Relaxed structures: PtAl with Sn on 1 of 12 Al sites

The cell and atoms relaxed within their starting symmetry. The learned potential PET-MAD chose the sites of any additives.

The crystal (Al11Pt12Sn), relaxed in r2SCAN:
{"group": "P3", "cell": {"a": 6.934, "c": 8.557}, "sites": [["Al", "1b", "1/3", "2/3", 0.1762], ["Al", "1c", "2/3", "1/3", 0.8473], ["Al", "3d", 0.1073, 0.3999, 0.7233], ["Al", "3d", 0.2727, 0.0419, 0.051], ["Al", "3d", 0.4412, 0.0635, 0.3823], ["Pt", "1a", 0, 0, 0.8305], ["Pt", "1b", "1/3", "2/3", 0.4904], ["Pt", "1c", "2/3", "1/3", 0.1556], ["Pt", "3d", 0.0437, 0.7667, 0.2739], ["Pt", "3d", 0.0626, 0.6252, 0.9487], ["Pt", "3d", 0.4073, 0.3014, 0.6171], ["Sn", "1a", 0, 0, 0.511]]}
